Relaxed structures: P212121 BaSiO3(001) on Pnma Sn2S3(001)

4 cells of BaSiO3(001) on 3 of Sn2S3(001), with [100] along [100]; the film is strained by +1.0% and −2.0% in the plane and +0.5% along its normal. The learned potential PET-MAD placed the film on the substrate, for up to three pairs of terminations. DFT then relaxed up to 6 Å on each side of the interface, with the rest of the substrate held and the rest of the film rigid, and the same atoms of each slab alone.

The interface (24 Ba, 72 O, 72 S, 24 Si and 48 Sn atoms), relaxed in r2SCAN+rVV10:
240
Lattice="0 8.9544 0 -11.2655 0 0 0 0 60.48" pbc="T T F"
S -8.451 7.045 7.283
S -4.696 7.045 7.283
S -0.941 7.045 7.283
Sn -10.327 8.735 7.997
Sn -6.572 8.735 7.997
Sn -2.817 8.735 7.997
S -10.331 4.22 8.752
S -6.576 4.22 8.752
S -2.821 4.22 8.752
Sn -8.451 5.845 9.49
Sn -4.696 5.845 9.49
Sn -0.94 5.845 9.49
S -8.453 1.445 10.266
S -4.697 1.445 10.266
S -0.942 1.445 10.266
S -10.328 7.45 10.291
S -6.573 7.45 10.291
S -2.818 7.45 10.291
Sn -10.327 3.029 11.016
Sn -6.572 3.029 11.016
Sn -2.817 3.029 11.016
S -8.449 4.663 11.78
S -4.694 4.663 11.78
S -0.939 4.663 11.78
Sn -8.449 0.17 12.66
Sn -4.694 0.17 12.66
Sn -0.939 0.17 12.66
S -10.327 1.918 13.279
S -6.572 1.918 13.279
S -2.816 1.918 13.279
S -10.327 6.395 14.347
S -6.572 6.395 14.347
S -2.816 6.395 14.347
Sn -8.449 4.647 14.965
Sn -4.694 4.647 14.965
Sn -0.939 4.647 14.965
S -8.449 0.178 15.837
S -4.694 0.178 15.837
S -0.939 0.178 15.837
Sn -10.327 7.49 16.607
Sn -6.572 7.49 16.607
Sn -2.816 7.49 16.607
S -10.327 3.023 17.284
S -6.572 3.023 17.284
S -2.816 3.023 17.284
S -8.449 5.931 17.393
S -4.694 5.931 17.393
S -0.939 5.931 17.393
Sn -8.449 1.464 18.07
Sn -4.694 1.464 18.07
Sn -0.939 1.464 18.07
S -10.327 8.777 18.84
S -6.572 8.777 18.84
S -2.816 8.777 18.84
Sn -10.327 4.308 19.712
Sn -6.572 4.308 19.712
Sn -2.816 4.308 19.712
S -8.449 2.559 20.33
S -4.694 2.559 20.33
S -0.939 2.559 20.33
S -8.449 7.037 21.398
S -4.694 7.037 21.398
S -0.939 7.037 21.398
Sn -10.327 8.785 22.016
Sn -6.572 8.785 22.016
Sn -2.816 8.785 22.016
S -10.327 4.3 22.888
S -6.572 4.3 22.888
S -2.816 4.3 22.888
Sn -8.449 5.942 23.658
Sn -4.694 5.942 23.658
Sn -0.939 5.942 23.658
S -8.449 1.454 24.335
S -4.694 1.454 24.335
S -0.939 1.454 24.335
S -10.327 7.5 24.445
S -6.572 7.5 24.445
S -2.816 7.5 24.445
Sn -10.327 3.013 25.122
Sn -6.572 3.013 25.122
Sn -2.816 3.013 25.122
S -8.449 4.655 25.891
S -4.694 4.655 25.891
S -0.939 4.655 25.891
Sn -8.449 0.17 26.763
Sn -4.694 0.17 26.763
Sn -0.939 0.17 26.763
S -10.327 1.918 27.382
S -6.572 1.918 27.382
S -2.816 1.918 27.382
S -10.327 6.395 28.449
S -6.572 6.395 28.449
S -2.816 6.395 28.449
Sn -8.449 4.647 29.068
Sn -4.694 4.647 29.068
Sn -0.939 4.647 29.068
S -8.461 0.157 29.863
S -4.684 0.169 29.903
S -0.943 0.179 29.957
Sn -10.307 7.503 30.712
Sn -6.567 7.498 30.71
Sn -2.845 7.505 30.71
S -6.545 3.002 31.265
S -10.358 3.03 31.355
S -2.819 3.003 31.392
S -8.45 5.932 31.492
S -4.694 5.931 31.491
S -0.946 5.943 31.498
Sn -8.387 1.492 32.031
Sn -4.762 1.468 32.126
Sn -0.938 1.381 32.217
S -10.259 8.791 32.937
S -6.595 8.781 32.925
S -2.869 8.77 32.963
Sn -2.809 4.335 33.64
Sn -10.354 4.395 33.607
S -8.447 2.724 34.233
S -4.71 2.634 34.401
S -0.92 2.65 34.362
Sn -6.544 4.48 34.404
O -6.892 4.401 36.506
O -1.444 4.524 36.667
O -7.146 8.904 36.77
O -1.474 8.906 36.785
Ba -2.987 6.804 36.86
Ba -8.739 6.851 36.912
Ba -2.99 2.221 37.036
Ba -8.772 2.158 37.209
O -10.023 4.494 37.478
O -4.419 8.907 37.528
O -4.362 4.495 37.592
O -10.064 8.886 37.618
Si -5.97 0.261 37.789
Si -5.92 4.764 37.763
Si -0.314 4.795 37.753
Si -0.352 0.256 37.854
O -6.15 6.371 38.086
O -6.049 1.889 38.169
O -0.365 1.896 38.189
O -0.39 6.416 38.163
O -6.512 4.13 39.177
O -0.724 4.162 39.255
O -6.34 8.607 39.317
O -0.763 8.631 39.372
Si -6.524 2.523 39.625
Si -0.861 2.555 39.636
Si -6.569 6.991 39.586
Si -0.902 6.996 39.636
O -8.145 6.741 39.776
O -2.469 6.7 39.82
O -8.065 2.188 39.928
O -2.419 2.237 39.862
Ba -9.47 0.019 40.54
Ba -3.789 0.031 40.461
Ba -9.427 4.536 40.491
Ba -3.792 4.519 40.479
O -11.102 2.251 40.828
O -5.463 2.282 40.797
O -11.155 6.644 40.828
O -5.567 6.583 40.766
O -8.291 4.382 42.85
O -2.658 4.382 42.85
O -8.291 8.859 42.85
O -2.658 8.859 42.85
Ba -6.588 2.054 43.179
Ba -0.956 2.054 43.179
Ba -6.588 6.531 43.179
Ba -0.956 6.531 43.179
O -10.874 4.338 43.771
O -5.241 4.338 43.771
O -10.874 8.815 43.771
O -5.241 8.815 43.771
Si -9.32 4.057 44.032
Si -3.687 4.057 44.032
Si -9.32 8.534 44.032
Si -3.687 8.534 44.032
O -9.213 2.441 44.4
O -3.58 2.441 44.4
O -9.213 6.919 44.4
O -3.58 6.919 44.4
O -8.842 0.204 45.501
O -3.209 0.204 45.501
O -8.842 4.681 45.501
O -3.209 4.681 45.501
Si -8.737 1.822 45.871
Si -3.104 1.822 45.871
Si -8.737 6.3 45.871
Si -3.104 6.3 45.871
O -7.194 2.153 46.136
O -1.561 2.153 46.136
O -7.194 6.63 46.136
O -1.561 6.63 46.136
Ba -5.837 4.316 46.733
Ba -0.205 4.316 46.733
Ba -5.837 8.793 46.733
Ba -0.205 8.793 46.733
O -9.773 2.104 47.057
O -4.14 2.104 47.057
O -9.773 6.581 47.057
O -4.14 6.581 47.057
O -6.931 4.425 49.09
O -1.298 4.425 49.09
O -6.931 8.902 49.09
O -1.298 8.902 49.09
Ba -8.651 2.281 49.432
Ba -3.019 2.281 49.432
Ba -8.651 6.758 49.432
Ba -3.019 6.758 49.432
O -10 4.47 50.113
O -4.367 4.47 50.113
O -10 8.947 50.113
O -4.367 8.947 50.113
Si -5.939 0.288 50.298
Si -0.306 0.288 50.298
Si -5.939 4.765 50.298
Si -0.306 4.765 50.298
O -6.095 1.907 50.617
O -0.462 1.907 50.617
O -6.095 6.384 50.617
O -0.462 6.384 50.617
O -6.431 4.143 51.76
O -0.798 4.143 51.76
O -6.431 8.62 51.76
O -0.798 8.62 51.76
Si -6.488 2.511 52.139
Si -0.856 2.511 52.139
Si -6.488 6.988 52.139
Si -0.856 6.988 52.139
O -8.04 2.21 52.411
O -2.407 2.21 52.411
O -8.04 6.687 52.411
O -2.407 6.687 52.411
Ba -9.438 0.037 52.91
Ba -3.806 0.037 52.91
Ba -9.438 4.514 52.91
Ba -3.806 4.514 52.91
O -10.977 2.208 53.197
O -5.344 2.208 53.197
O -10.977 6.685 53.197
O -5.344 6.685 53.197

The strained slab of P212121 BaSiO3(001) alone (24 Ba, 72 O and 24 Si atoms), relaxed in r2SCAN+rVV10:
120
Lattice="0 8.9544 0 -11.2655 0 0 0 0 30.24" pbc="T T F"
O -7.095 4.472 6.865
O -1.463 4.472 6.865
O -7.096 8.95 6.865
O -1.464 8.95 6.865
Ba -8.653 2.292 7.177
Ba -3.02 2.292 7.177
Ba -8.652 6.77 7.176
Ba -3.02 6.77 7.177
O -10.039 4.473 7.673
O -4.406 4.473 7.674
O -10.039 8.949 7.672
O -4.406 8.949 7.674
Si -5.961 0.295 7.934
Si -0.328 0.295 7.934
Si -5.96 4.772 7.934
Si -0.328 4.772 7.934
O -6.023 1.927 8.314
O -0.389 1.927 8.314
O -6.024 6.404 8.314
O -0.391 6.404 8.314
O -6.363 4.169 9.453
O -0.729 4.169 9.453
O -6.362 8.646 9.453
O -0.729 8.646 9.452
Si -6.518 2.55 9.775
Si -0.884 2.55 9.774
Si -6.518 7.027 9.775
Si -0.885 7.027 9.774
O -8.09 2.256 9.957
O -2.457 2.256 9.956
O -8.09 6.733 9.958
O -2.457 6.733 9.958
Ba -9.442 0.066 10.641
Ba -3.809 0.066 10.641
Ba -9.442 4.543 10.641
Ba -3.809 4.543 10.641
O -11.151 2.214 10.98
O -5.518 2.214 10.98
O -11.151 6.691 10.98
O -5.518 6.691 10.98
O -8.312 4.417 13.015
O -2.68 4.417 13.015
O -8.312 8.894 13.015
O -2.68 8.894 13.015
Ba -6.61 2.09 13.344
Ba -0.977 2.09 13.344
Ba -6.61 6.567 13.344
Ba -0.977 6.567 13.344
O -10.896 4.373 13.936
O -5.263 4.373 13.936
O -10.896 8.85 13.936
O -5.263 8.85 13.936
Si -9.341 4.092 14.197
Si -3.709 4.092 14.197
Si -9.341 8.569 14.197
Si -3.709 8.569 14.197
O -9.234 2.477 14.565
O -3.601 2.477 14.565
O -9.234 6.954 14.565
O -3.601 6.954 14.565
O -8.864 0.239 15.666
O -3.231 0.239 15.666
O -8.864 4.717 15.666
O -3.231 4.717 15.666
Si -8.759 1.858 16.036
Si -3.126 1.858 16.036
Si -8.759 6.335 16.036
Si -3.126 6.335 16.036
O -7.215 2.188 16.301
O -1.583 2.188 16.301
O -7.215 6.666 16.301
O -1.583 6.666 16.301
Ba -5.859 4.351 16.898
Ba -0.226 4.351 16.898
Ba -5.859 8.828 16.898
Ba -0.226 8.828 16.898
O -9.794 2.139 17.222
O -4.162 2.139 17.222
O -9.794 6.616 17.222
O -4.162 6.616 17.222
O -6.953 4.46 19.255
O -1.32 4.46 19.255
O -6.953 8.938 19.255
O -1.32 8.938 19.255
Ba -8.673 2.317 19.597
Ba -3.04 2.317 19.597
Ba -8.673 6.794 19.597
Ba -3.04 6.794 19.597
O -10.022 0.028 20.278
O -4.389 0.028 20.278
O -10.022 4.505 20.278
O -4.389 4.505 20.278
Si -5.961 0.323 20.463
Si -0.328 0.323 20.463
Si -5.961 4.8 20.463
Si -0.328 4.8 20.463
O -6.117 1.942 20.782
O -0.484 1.942 20.782
O -6.117 6.419 20.782
O -0.484 6.419 20.782
O -6.452 4.178 21.925
O -0.82 4.178 21.925
O -6.452 8.655 21.925
O -0.82 8.655 21.925
Si -6.51 2.546 22.305
Si -0.877 2.546 22.305
Si -6.51 7.023 22.305
Si -0.877 7.023 22.305
O -8.062 2.245 22.576
O -2.429 2.245 22.576
O -8.062 6.722 22.576
O -2.429 6.722 22.576
Ba -9.46 0.072 23.075
Ba -3.827 0.072 23.075
Ba -9.46 4.549 23.075
Ba -3.827 4.549 23.075
O -10.998 2.243 23.362
O -5.365 2.243 23.362
O -10.998 6.72 23.362
O -5.365 6.72 23.362
